Relaxed crystal structures

Cu3Sb (Pmmn), relaxed in r2SCAN:
{"group": "Pmmn", "origin": 1, "cell": {"a": 5.447, "b": 4.243, "c": 5.054}, "sites": [["Sb", "2a", 0, 0, 0.6594], ["Cu", "2b", 0, 0.5, 0.2829], ["Cu", "4f", 0.246, 0, 0.1452]]}

Cu3As (I-43d), relaxed in r2SCAN:
{"group": "I-43d", "cell": {"a": 9.571}, "sites": [["Cu", "48e", 0.0313, 0.1177, 0.6824], ["As", "16c", 0.0335, 0.0335, 0.0335]]}

Cu3Ge (P63/mmc), relaxed in r2SCAN:
{"group": "P6_3/mmc", "cell": {"a": 5.224, "c": 4.191}, "sites": [["Ge", "2c", "1/3", "2/3", 0.25], ["Cu", "6h", 0.8356, 0.6712, 0.25]]}

Cu3As (P63/mmc), relaxed in r2SCAN:
{"group": "P6_3/mmc", "cell": {"a": 5.291, "c": 4.23}, "sites": [["As", "2c", "1/3", "2/3", 0.25], ["Cu", "6h", 0.8381, 0.6762, 0.25]]}

Cu3As (P63cm), relaxed in r2SCAN:
{"group": "P6_3cm", "cell": {"a": 7.041, "c": 7.453}, "sites": [["Cu", "2a", 0, 0, 0.3213], ["Cu", "4b", "1/3", "2/3", 0.1171], ["Cu", "6c", 0.2732, 0, 0.0612], ["Cu", "6c", 0.3669, 0, 0.401], ["As", "6c", 0.3382, 0, 0.7326]]}

Cu3As (I4/mmm), relaxed in r2SCAN:
{"group": "I4/mmm", "cell": {"a": 3.685, "c": 7.556}, "sites": [["As", "2a", 0, 0, 0], ["Cu", "2b", 0, 0, 0.5], ["Cu", "4d", 0, 0.5, 0.25]]}
